Relaxed structures from a DFT study of SiMe3(NMe2) adsorbed on chlorinated monoclinic HfO2(-111), with 2.3 terminal Cl and 6.9 bridging Cl per nm²

They can include metastable forms and reference structures, such as a clean host or a free molecule. Learned potentials proposed many of the starting structures, and made any amorphous part.

A slab (C5Cl24H15Hf36NO60Si), relaxed in r2SCAN+rVV10 with the first 42 atoms held:
142
Lattice="11.8704 0 0 -4.9449 11.0328 0 0 0 32" pbc="T T F"
Cl 4.511 2.11 5
Cl -1.092 5.788 5.001
Cl 5.171 9.465 5
Cl -0.351 2.509 5.469
Cl 5.913 6.187 5.468
Cl 0.31 9.863 5.469
Cl 7.944 3.608 5.684
Cl 2.34 7.286 5.684
Cl -3.265 10.963 5.684
Cl 7.888 0.628 5.99
Cl 2.283 4.305 5.99
Cl -3.322 7.982 5.99
O 10.39 0.469 7.192
Hf 9.594 2.335 7.177
O 4.785 4.146 7.191
Hf 3.989 6.012 7.177
O -0.821 7.824 7.192
Hf -1.616 9.69 7.177
Hf 3.752 2.41 7.281
Hf -1.853 6.087 7.281
Hf 4.412 9.765 7.281
O 4.139 0.48 7.472
O -1.466 4.158 7.473
O 4.799 7.835 7.473
Hf 6.124 0.074 7.667
Hf 0.519 3.752 7.667
Hf 6.784 7.429 7.666
O 1.78 2.051 7.759
O 8.045 5.729 7.76
O 2.44 9.406 7.759
Hf 0.452 0.42 7.875
Hf 6.717 4.098 7.874
Hf 1.112 7.775 7.874
O 5.896 2.092 8.122
O 0.29 5.77 8.122
O 6.556 9.447 8.122
O -0.585 2.196 8.509
O 5.681 5.873 8.509
O 0.076 9.551 8.509
O 8.383 2.891 8.671
O 2.777 6.569 8.671
O -2.828 10.246 8.671
O 3.76 2.921 9.387
O -1.845 6.599 9.389
O 4.42 10.276 9.389
O 6.624 0.19 9.747
O 1.019 3.869 9.747
O 7.284 7.545 9.748
O 0.229 0.289 9.986
O 6.495 3.966 9.985
O 0.89 7.644 9.986
Hf 5.439 2.032 10.282
Hf -0.167 5.71 10.283
Hf 6.099 9.387 10.284
O 4.192 0.409 10.451
O -1.413 4.087 10.451
O 4.852 7.764 10.452
Hf -0.273 2.316 10.623
Hf 5.993 5.993 10.623
Hf 0.388 9.671 10.622
Hf 8.528 3.477 10.667
Hf 2.922 7.155 10.668
Hf -2.683 10.832 10.668
O 9.673 1.691 10.83
O 4.067 5.369 10.828
O -1.538 9.047 10.828
Hf 8.43 0.061 10.982
Hf 2.823 3.74 10.98
Hf -2.783 7.418 10.98
O 1.754 1.82 11.295
O 8.02 5.497 11.295
O 2.416 9.175 11.296
O 7.239 1.908 11.516
O 1.633 5.587 11.517
O -3.972 9.264 11.518
O 4.497 2.844 11.88
O -1.108 6.521 11.884
O 5.157 10.197 11.886
O -0.125 2.905 12.642
O 6.143 6.582 12.643
O 0.541 10.263 12.642
O 8.847 3.585 12.751
O 3.241 7.266 12.752
O -2.367 10.94 12.751
O 7.979 0.002 13.148
O 2.37 3.68 13.144
O -3.234 7.355 13.142
Hf 1.546 1.678 13.412
Hf 7.814 5.354 13.412
Hf 2.209 9.034 13.412
O 0.208 0.057 13.511
O 6.474 3.736 13.504
O 0.871 7.417 13.504
Hf 7.734 2.023 13.571
Hf 2.126 5.701 13.573
Hf -3.477 9.375 13.574
O 9.719 1.623 13.815
O 4.111 5.301 13.807
O -1.49 8.978 13.801
Hf 4.502 3.369 13.982
Hf -1.104 7.044 13.983
Hf 5.161 10.725 13.994
O 3.465 1.629 14.109
Hf -1.349 3.445 14.142
O -2.142 5.305 14.117
Hf 4.911 7.122 14.137
O 4.121 8.986 14.125
Hf -0.694 10.799 14.133
Cl 5.986 1.461 15.262
Cl 0.381 5.16 15.268
Cl 6.645 8.822 15.267
Cl 0.324 2.185 15.602
Cl 6.576 5.843 15.606
Cl 0.966 9.514 15.61
Cl 8.58 3.256 15.807
Cl 2.993 6.93 15.819
Cl -2.619 10.62 15.809
Cl 3.79 3.662 16.278
Cl -1.885 7.357 16.263
Cl 4.463 11.027 16.298
H -1.249 4.745 17.561
H 0.298 6.545 17.901
H 2.203 1.887 17.961
H -0.944 3.155 18.286
C -0.833 4.232 18.437
N 0.564 4.587 18.619
H 0.658 1.406 18.675
C 0.721 6.027 18.767
H 1.777 6.291 18.833
C 1.634 1.848 18.892
H 3.642 4.593 18.933
H -1.465 4.52 19.294
H 2.152 1.169 19.575
Si 1.504 3.545 19.662
H 0.208 6.425 19.659
C 3.197 4.3 19.885
H 3.867 3.572 20.352
H 3.167 5.177 20.535
H -0.289 2.893 21.271
C 0.686 3.381 21.342
H 0.532 4.359 21.807
H 1.299 2.788 22.025

A slab (C5Cl24H15Hf36NO60Si), relaxed in r2SCAN+rVV10 with the first 42 atoms held:
142
Lattice="11.8704 0 0 -4.9449 11.0328 0 0 0 32" pbc="T T F"
Cl 4.511 2.11 5
Cl -1.092 5.788 5.001
Cl 5.171 9.465 5
Cl -0.351 2.509 5.469
Cl 5.913 6.187 5.468
Cl 0.31 9.863 5.469
Cl 7.944 3.608 5.684
Cl 2.34 7.286 5.684
Cl -3.265 10.963 5.684
Cl 7.888 0.628 5.99
Cl 2.283 4.305 5.99
Cl -3.322 7.982 5.99
O 10.39 0.469 7.192
Hf 9.594 2.335 7.177
O 4.785 4.146 7.191
Hf 3.989 6.012 7.177
O -0.821 7.824 7.192
Hf -1.616 9.69 7.177
Hf 3.752 2.41 7.281
Hf -1.853 6.087 7.281
Hf 4.412 9.765 7.281
O 4.139 0.48 7.472
O -1.466 4.158 7.473
O 4.799 7.835 7.473
Hf 6.124 0.074 7.667
Hf 0.519 3.752 7.667
Hf 6.784 7.429 7.666
O 1.78 2.051 7.759
O 8.045 5.729 7.76
O 2.44 9.406 7.759
Hf 0.452 0.42 7.875
Hf 6.717 4.098 7.874
Hf 1.112 7.775 7.874
O 5.896 2.092 8.122
O 0.29 5.77 8.122
O 6.556 9.447 8.122
O -0.585 2.196 8.509
O 5.681 5.873 8.509
O 0.076 9.551 8.509
O 8.383 2.891 8.671
O 2.777 6.569 8.671
O -2.828 10.246 8.671
O 3.759 2.921 9.387
O -1.845 6.598 9.388
O 4.419 10.277 9.389
O 6.624 0.19 9.748
O 1.018 3.868 9.748
O 7.284 7.544 9.747
O 0.229 0.289 9.986
O 6.495 3.966 9.985
O 0.89 7.645 9.986
Hf 5.438 2.033 10.283
Hf -0.166 5.71 10.284
Hf 6.098 9.387 10.283
O 4.192 0.409 10.451
O -1.414 4.087 10.452
O 4.851 7.765 10.451
Hf -0.273 2.315 10.623
Hf 5.992 5.993 10.622
Hf 0.387 9.671 10.624
Hf 8.527 3.476 10.668
Hf 2.922 7.156 10.667
Hf -2.683 10.832 10.667
O 9.672 1.691 10.83
O 4.067 5.37 10.825
O -1.538 9.046 10.829
Hf 8.428 0.061 10.983
Hf 2.823 3.741 10.98
Hf -2.781 7.416 10.98
O 1.754 1.819 11.294
O 8.021 5.496 11.295
O 2.413 9.177 11.297
O 7.237 1.907 11.518
O 1.633 5.588 11.518
O -3.972 9.263 11.514
O 4.496 2.846 11.881
O -1.107 6.52 11.884
O 5.156 10.197 11.883
O -0.126 2.901 12.643
O 6.148 6.588 12.64
O 0.536 10.262 12.646
O -2.364 10.94 12.749
O 8.844 3.583 12.753
O 3.238 7.267 12.751
O 2.368 3.678 13.138
O -3.23 7.355 13.143
O 7.974 0.002 13.15
Hf 1.548 1.677 13.411
Hf 7.813 5.355 13.41
Hf 2.207 9.034 13.414
O 0.208 0.057 13.505
O 6.474 3.739 13.502
O 0.868 7.414 13.512
Hf 7.726 2.023 13.574
Hf 2.128 5.698 13.575
Hf -3.475 9.377 13.568
O 9.711 1.621 13.817
O 4.115 5.303 13.79
O -1.49 8.978 13.815
Hf 4.498 3.37 13.982
Hf -1.106 7.045 13.99
Hf 5.164 10.725 13.989
O 3.465 1.628 14.108
Hf -1.355 3.441 14.138
O -2.144 5.304 14.117
Hf 4.912 7.122 14.131
O 4.124 8.987 14.118
Hf -0.691 10.801 14.145
Cl 5.975 1.49 15.279
Cl 0.376 5.148 15.266
Cl 6.653 8.805 15.256
Cl 0.317 2.171 15.605
Cl 6.564 5.828 15.607
Cl 0.983 9.537 15.611
Cl 8.594 3.252 15.82
Cl 2.987 6.942 15.808
Cl -2.633 10.614 15.802
Cl 3.696 3.69 16.244
Cl -1.831 7.339 16.286
Cl 4.509 11.01 16.302
H 7.275 0.634 17.885
H 2.397 1.556 17.923
H 6.359 2.896 17.975
H -1.081 9.595 18.116
H 1.414 10.317 18.558
C 6.608 0.337 18.701
N 5.41 1.159 18.694
C 5.758 2.564 18.831
H 4.862 3.184 18.859
C 2.514 1.576 19.007
C -1.158 9.81 19.183
H 2.572 2.624 19.311
H 1.608 1.158 19.455
H -2.145 9.474 19.51
H 7.185 0.43 19.636
Si 4.004 0.594 19.56
H 6.348 2.763 19.74
H -0.42 9.194 19.701
C 4.202 0.815 21.412
H 4.318 1.869 21.677
H 5.078 0.28 21.787
H 3.331 0.437 21.953

A slab (C5Cl24H15Hf36NO60Si), relaxed in r2SCAN+rVV10 with the first 42 atoms held:
142
Lattice="11.8704 0 0 -4.9449 11.0328 0 0 0 32" pbc="T T F"
Cl 4.511 2.11 5
Cl -1.092 5.788 5.001
Cl 5.171 9.465 5
Cl -0.351 2.509 5.469
Cl 5.913 6.187 5.468
Cl 0.31 9.863 5.469
Cl 7.944 3.608 5.684
Cl 2.34 7.286 5.684
Cl -3.265 10.963 5.684
Cl 7.888 0.628 5.99
Cl 2.283 4.305 5.99
Cl -3.322 7.982 5.99
O 10.39 0.469 7.192
Hf 9.594 2.335 7.177
O 4.785 4.146 7.191
Hf 3.989 6.012 7.177
O -0.821 7.824 7.192
Hf -1.616 9.69 7.177
Hf 3.752 2.41 7.281
Hf -1.853 6.087 7.281
Hf 4.412 9.765 7.281
O 4.139 0.48 7.472
O -1.466 4.158 7.473
O 4.799 7.835 7.473
Hf 6.124 0.074 7.667
Hf 0.519 3.752 7.667
Hf 6.784 7.429 7.666
O 1.78 2.051 7.759
O 8.045 5.729 7.76
O 2.44 9.406 7.759
Hf 0.452 0.42 7.875
Hf 6.717 4.098 7.874
Hf 1.112 7.775 7.874
O 5.896 2.092 8.122
O 0.29 5.77 8.122
O 6.556 9.447 8.122
O -0.585 2.196 8.509
O 5.681 5.873 8.509
O 0.076 9.551 8.509
O 8.383 2.891 8.671
O 2.777 6.569 8.671
O -2.828 10.246 8.671
O 3.76 2.921 9.388
O -1.846 6.599 9.389
O 4.42 10.276 9.387
O 6.624 0.19 9.748
O 1.019 3.868 9.747
O 7.284 7.546 9.747
O 0.23 0.289 9.986
O 6.495 3.966 9.986
O 0.889 7.644 9.986
Hf 5.439 2.032 10.284
Hf -0.167 5.71 10.284
Hf 6.099 9.387 10.282
O 4.851 7.764 10.45
O 4.192 0.409 10.452
O -1.413 4.087 10.451
Hf -0.273 2.315 10.622
Hf 5.992 5.994 10.623
Hf 0.387 9.67 10.623
Hf 8.527 3.477 10.667
Hf 2.922 7.154 10.668
Hf -2.682 10.831 10.668
O 9.673 1.692 10.826
O 4.067 5.368 10.829
O -1.538 9.046 10.829
Hf 8.428 0.063 10.979
Hf 2.824 3.739 10.981
Hf -2.782 7.417 10.982
O 1.756 1.819 11.296
O 8.02 5.499 11.293
O 2.415 9.174 11.295
O 7.239 1.908 11.516
O 1.633 5.586 11.517
O -3.973 9.263 11.518
O 4.497 2.842 11.883
O -1.108 6.522 11.883
O 5.156 10.198 11.882
O -0.118 2.909 12.64
O 6.14 6.584 12.642
O 0.536 10.257 12.644
O 8.844 3.587 12.75
O 3.241 7.263 12.752
O -2.366 10.939 12.753
O 7.975 0 13.14
O 2.374 3.678 13.145
O -3.235 7.357 13.147
Hf 1.548 1.677 13.412
Hf 7.812 5.356 13.41
Hf 2.209 9.032 13.412
O 0.209 0.06 13.505
O 6.474 3.732 13.506
O 0.87 7.412 13.509
Hf 7.734 2.021 13.572
Hf 2.13 5.699 13.572
Hf -3.482 9.377 13.574
O 9.72 1.625 13.794
O 4.115 5.299 13.813
O -1.497 8.976 13.814
Hf 4.501 3.368 13.989
Hf -1.103 7.046 13.99
Hf 5.159 10.724 13.982
O 3.464 1.627 14.115
Hf -1.353 3.444 14.132
O -2.14 5.308 14.113
Hf 4.915 7.121 14.145
O 4.124 8.983 14.117
Hf -0.693 10.796 14.139
Cl 5.985 1.469 15.267
Cl 0.384 5.136 15.262
Cl 6.64 8.832 15.275
Cl 0.305 2.158 15.607
Cl 6.593 5.853 15.592
Cl 0.979 9.523 15.608
Cl 8.593 3.265 15.81
Cl 2.984 6.928 15.812
Cl -2.619 10.612 15.818
Cl 9.334 0.019 16.255
Cl 3.778 3.66 16.287
Cl -1.795 7.339 16.294
H 6.699 10.159 17.86
H 3.53 8.88 17.967
H 7.778 6.181 18.142
H 5.566 5.271 18.203
H 8.077 7.845 18.634
H 4.206 6.251 18.744
N 6.059 7.251 18.713
C 5.264 6.048 18.913
C 7.479 6.959 18.852
C 6.569 10.133 18.942
C 3.695 8.957 19.042
H 11.057 0.049 19.235
H 3.368 9.954 19.351
H -4.312 10.091 19.404
H 3.05 8.232 19.544
Si 5.49 8.709 19.494
H 5.377 5.623 19.924
H 7.745 6.601 19.86
C 5.616 8.575 21.362
H 5.013 7.748 21.747
H 6.647 8.413 21.685
H 5.262 9.489 21.846

A slab (C5Cl24H15Hf36NO60Si), relaxed in r2SCAN+rVV10 with the first 42 atoms held:
142
Lattice="11.8704 0 0 -4.9449 11.0328 0 0 0 32" pbc="T T F"
Cl 4.511 2.11 5
Cl -1.092 5.788 5.001
Cl 5.171 9.465 5
Cl -0.351 2.509 5.469
Cl 5.913 6.187 5.468
Cl 0.31 9.863 5.469
Cl 7.944 3.608 5.684
Cl 2.34 7.286 5.684
Cl -3.265 10.963 5.684
Cl 7.888 0.628 5.99
Cl 2.283 4.305 5.99
Cl -3.322 7.982 5.99
O 10.39 0.469 7.192
Hf 9.594 2.335 7.177
O 4.785 4.146 7.191
Hf 3.989 6.012 7.177
O -0.821 7.824 7.192
Hf -1.616 9.69 7.177
Hf 3.752 2.41 7.281
Hf -1.853 6.087 7.281
Hf 4.412 9.765 7.281
O 4.139 0.48 7.472
O -1.466 4.158 7.473
O 4.799 7.835 7.473
Hf 6.124 0.074 7.667
Hf 0.519 3.752 7.667
Hf 6.784 7.429 7.666
O 1.78 2.051 7.759
O 8.045 5.729 7.76
O 2.44 9.406 7.759
Hf 0.452 0.42 7.875
Hf 6.717 4.098 7.874
Hf 1.112 7.775 7.874
O 5.896 2.092 8.122
O 0.29 5.77 8.122
O 6.556 9.447 8.122
O -0.585 2.196 8.509
O 5.681 5.873 8.509
O 0.076 9.551 8.509
O 8.383 2.891 8.671
O 2.777 6.569 8.671
O -2.828 10.246 8.671
O 3.76 2.922 9.388
O -1.846 6.599 9.388
O 4.42 10.277 9.388
O 6.624 0.191 9.747
O 1.019 3.868 9.747
O 7.284 7.545 9.747
O 0.229 0.289 9.986
O 6.495 3.966 9.986
O 0.89 7.644 9.986
Hf 5.439 2.032 10.283
Hf -0.167 5.71 10.283
Hf 6.099 9.387 10.283
O 4.192 0.409 10.45
O -1.413 4.087 10.452
O 4.851 7.765 10.45
Hf -0.273 2.315 10.623
Hf 5.992 5.993 10.622
Hf 0.387 9.671 10.624
Hf 8.528 3.477 10.667
Hf 2.922 7.156 10.667
Hf -2.682 10.833 10.668
O 9.672 1.691 10.83
O 4.067 5.37 10.827
O -1.538 9.047 10.829
Hf 8.428 0.061 10.981
Hf 2.824 3.74 10.98
Hf -2.781 7.417 10.98
O 1.755 1.82 11.295
O 8.021 5.497 11.295
O 2.413 9.176 11.296
O 7.237 1.908 11.516
O 1.633 5.586 11.517
O -3.972 9.264 11.515
O 4.495 2.842 11.883
O -1.108 6.522 11.882
O 5.157 10.197 11.883
O -0.124 2.903 12.643
O 6.146 6.586 12.64
O 0.534 10.262 12.645
O 8.844 3.584 12.751
O 3.239 7.266 12.751
O -2.363 10.942 12.752
O 7.976 0.002 13.146
O 2.37 3.678 13.143
O -3.232 7.357 13.143
Hf 1.548 1.677 13.412
Hf 7.814 5.356 13.411
Hf 2.205 9.035 13.414
O 0.207 0.059 13.506
O 6.473 3.739 13.503
O 0.869 7.412 13.506
Hf 7.728 2.023 13.572
Hf 2.128 5.699 13.572
Hf -3.476 9.378 13.57
O 9.713 1.622 13.814
O 4.114 5.302 13.797
O -1.492 8.978 13.813
Hf 4.501 3.369 13.986
Hf -1.104 7.047 13.987
Hf 5.161 10.725 13.988
O 3.462 1.63 14.122
Hf -1.353 3.442 14.137
O -2.139 5.305 14.109
Hf 4.911 7.123 14.132
O 4.121 8.987 14.118
Hf -0.692 10.8 14.148
Cl 5.982 1.472 15.267
Cl 0.38 5.147 15.267
Cl 6.645 8.817 15.261
Cl 0.318 2.17 15.608
Cl 6.574 5.841 15.605
Cl 0.976 9.524 15.605
Cl 8.589 3.263 15.813
Cl 2.987 6.94 15.81
Cl -2.634 10.607 15.804
Cl 3.767 3.694 16.27
Cl -1.836 7.33 16.282
Cl 4.468 11.024 16.295
H 2.525 1.548 17.906
H 6.843 1.982 17.983
H 2.278 10.681 18.103
H -1.53 9.365 18.272
H 5.309 2.683 18.516
N 5.439 0.589 18.691
C 6.047 1.911 18.735
H 1.067 9.598 18.796
C 1.508 10.592 18.876
C 2.68 1.611 18.983
H 2.959 2.641 19.215
C -1.588 9.663 19.32
H 1.723 1.413 19.475
Si 3.948 0.381 19.585
H -2.633 9.57 19.631
H 6.512 2.136 19.709
H -1.013 8.941 19.904
H 2.018 10.665 19.852
C 4.217 0.667 21.42
H 4.547 1.689 21.623
H 0.026 11.022 21.827
H 3.294 0.505 21.982
